Relaxed structures: P42/mnm NiF2(100) on Fm-3m CdO(100)

3 cells of NiF2(100) on 4 of CdO(100), with [010] along [001]; the film is strained by +2.6% and +1.9% in the plane and −2.1% along its normal. The learned potential PET-MAD placed the film on the substrate, for up to three pairs of terminations. DFT then relaxed up to 6 Å on each side of the interface, with the rest of the substrate held and the rest of the film rigid, and the same atoms of each slab alone.

The interface (40 Cd, 48 F, 24 Ni and 40 O atoms), relaxed in r2SCAN+rVV10:
152
Lattice="3.3274 3.3274 0 -6.6548 6.6548 0 0 0 56" pbc="T T F"
O 0 3.326 7.568
O 3.327 3.326 7.568
Cd -1.663 4.989 7.575
Cd 1.665 4.989 7.575
O -3.328 6.654 7.568
O 0 6.654 7.568
Cd -4.99 8.317 7.575
Cd -1.663 8.317 7.575
O 1.66 1.662 9.911
Cd -0.003 3.325 9.899
Cd 3.325 3.325 9.899
O -1.668 4.989 9.911
O 1.66 4.989 9.911
Cd -3.33 6.652 9.899
Cd -0.003 6.652 9.899
O -1.668 8.317 9.911
O 0 0 12.239
Cd -1.664 1.664 12.239
Cd 1.664 1.664 12.239
O -3.327 3.327 12.239
O 0 3.327 12.239
Cd -4.991 4.991 12.239
Cd -1.664 4.991 12.239
O -3.327 6.655 12.239
Cd 0 0 14.592
O -1.664 1.664 14.592
O 1.664 1.664 14.592
Cd -3.327 3.327 14.592
Cd 0 3.327 14.592
O -4.991 4.991 14.592
O -1.664 4.991 14.592
Cd -3.327 6.655 14.592
O 0 0 16.945
Cd -1.664 1.664 16.945
Cd 1.664 1.664 16.945
O -3.327 3.327 16.945
O 0 3.327 16.945
Cd -4.991 4.991 16.945
Cd -1.664 4.991 16.945
O -3.327 6.655 16.945
Cd 0 0 19.298
O -1.664 1.664 19.298
O 1.664 1.664 19.298
Cd -3.327 3.327 19.298
Cd 0 3.327 19.298
O -4.991 4.991 19.298
O -1.664 4.991 19.298
Cd -3.327 6.655 19.298
O 0 0 21.651
Cd -1.664 1.664 21.651
Cd 1.664 1.664 21.651
O -3.327 3.327 21.651
O 0 3.327 21.651
Cd -4.991 4.991 21.651
Cd -1.664 4.991 21.651
O -3.327 6.655 21.651
Cd 0 0 24.004
O -1.664 1.664 24.004
O 1.664 1.664 24.004
Cd -3.327 3.327 24.004
Cd 0 3.327 24.004
O -4.991 4.991 24.004
O -1.664 4.991 24.004
Cd -3.327 6.655 24.004
Cd 1.672 1.671 26.325
O -3.306 3.348 26.313
Cd -1.647 5.008 26.348
Cd 1.656 4.992 26.337
Cd -1.662 8.31 26.336
O 0.01 0.009 26.409
O 0.051 3.265 26.355
O -3.389 6.704 26.354
O -1.606 5.047 28.618
O 1.639 4.964 28.581
O -1.69 8.293 28.58
Cd 0.003 3.314 28.695
Cd -3.288 3.367 28.731
Cd -3.339 6.657 28.695
Cd 0.026 0.025 28.785
O -4.884 8.422 29.277
F -0.348 2.071 30.881
F -4.566 6.297 30.878
F -2.52 4.121 31.036
Ni -5.136 8.162 31.325
Ni -0.741 3.714 31.802
Ni -2.925 5.901 31.801
F 1.166 3.381 32.341
F -3.258 7.806 32.344
F -1.072 5.568 32.488
F -6.064 7.227 33.012
F -1.672 2.764 33.198
F -3.87 4.969 33.199
Ni 2.121 4.262 33.869
Ni -2.374 8.757 33.87
Ni -0.15 6.488 33.986
F -4.141 9.15 34.74
F 0.305 4.68 34.76
F -1.961 6.937 34.756
F -0.251 1.933 35.31
F -2.478 4.158 35.348
F -4.701 6.387 35.308
Ni -0.703 3.715 36.167
Ni -2.921 5.933 36.167
Ni -5.139 8.151 36.167
F 1.053 3.253 37.061
F -1.165 5.472 37.061
F -3.383 7.69 37.061
F -1.72 2.701 37.532
F -3.938 4.919 37.532
F -6.157 7.137 37.532
Ni 2.069 4.27 38.427
Ni -0.149 6.488 38.427
Ni -2.368 8.707 38.427
F 0.312 4.73 39.321
F -1.906 6.948 39.321
F -4.124 9.166 39.321
F -0.242 1.956 39.793
F -2.46 4.175 39.793
F -4.678 6.393 39.793
Ni -0.703 3.715 40.689
Ni -2.921 5.933 40.689
Ni -5.139 8.151 40.689
F 1.053 3.253 41.583
F -1.165 5.472 41.583
F -3.383 7.69 41.583
F -1.72 2.701 42.055
F -3.938 4.919 42.055
F -6.157 7.137 42.055
Ni 2.069 4.27 42.949
Ni -0.149 6.488 42.949
Ni -2.368 8.707 42.949
F 0.318 4.737 43.831
F -1.9 6.955 43.831
F -4.118 9.173 43.831
F -0.248 1.96 44.303
F -2.466 4.178 44.303
F -4.684 6.396 44.303
Ni -0.706 3.719 45.18
Ni -2.924 5.937 45.18
Ni -5.142 8.155 45.18
F 1.059 3.264 46.064
F -1.159 5.483 46.064
F -3.377 7.701 46.064
F -1.66 2.759 46.6
F -3.879 4.977 46.6
F -6.097 7.195 46.6
Ni 2.022 4.221 47.456
Ni -0.196 6.44 47.456
Ni -2.414 8.658 47.456
F 0.517 4.931 48.418
F -1.702 7.149 48.418
F -3.92 9.368 48.418

The strained slab of P42/mnm NiF2(100) alone (48 F and 24 Ni atoms), relaxed in r2SCAN+rVV10:
72
Lattice="3.3274 3.3274 0 -6.6548 6.6548 0 0 0 32" pbc="T T F"
F -0.074 2.124 7.167
F -2.292 4.341 7.166
F -4.51 6.562 7.164
Ni -0.719 3.697 8.103
Ni -2.938 5.915 8.103
Ni -5.155 8.134 8.104
F 1.099 3.297 8.96
F -1.125 5.51 8.966
F -3.341 7.728 8.964
F -1.709 2.709 9.481
F -3.928 4.927 9.481
F -6.147 7.144 9.479
Ni 2.077 4.276 10.364
Ni -0.142 6.494 10.363
Ni -2.361 8.712 10.363
F 0.32 4.739 11.25
F -1.898 6.955 11.249
F -4.116 9.175 11.251
F -0.234 1.965 11.727
F -2.449 4.186 11.721
F -4.671 6.401 11.726
Ni -0.7 3.717 12.611
Ni -2.918 5.935 12.611
Ni -5.137 8.153 12.611
F 1.056 3.256 13.506
F -1.162 5.474 13.506
F -3.38 7.692 13.506
F -1.718 2.703 13.977
F -3.936 4.921 13.977
F -6.154 7.139 13.977
Ni 2.072 4.272 14.872
Ni -0.147 6.49 14.872
Ni -2.365 8.709 14.872
F 0.315 4.732 15.766
F -1.903 6.95 15.766
F -4.122 9.168 15.766
F -0.239 1.959 16.238
F -2.457 4.177 16.238
F -4.675 6.395 16.238
Ni -0.7 3.717 17.134
Ni -2.918 5.935 17.134
Ni -5.137 8.153 17.134
F 1.056 3.256 18.028
F -1.162 5.474 18.028
F -3.38 7.692 18.028
F -1.718 2.703 18.499
F -3.936 4.921 18.499
F -6.154 7.139 18.499
Ni 2.072 4.272 19.394
Ni -0.147 6.49 19.394
Ni -2.365 8.709 19.394
F 0.321 4.739 20.276
F -1.897 6.957 20.276
F -4.115 9.176 20.276
F -0.245 1.962 20.747
F -2.463 4.18 20.747
F -4.681 6.399 20.747
Ni -0.703 3.721 21.625
Ni -2.921 5.939 21.625
Ni -5.139 8.157 21.625
F 1.062 3.267 22.509
F -1.156 5.485 22.509
F -3.375 7.703 22.509
F -1.658 2.761 23.045
F -3.876 4.979 23.045
F -6.094 7.198 23.045
Ni 2.025 4.224 23.901
Ni -0.193 6.442 23.901
Ni -2.411 8.66 23.901
F 0.519 4.934 24.862
F -1.699 7.152 24.862
F -3.917 9.37 24.862
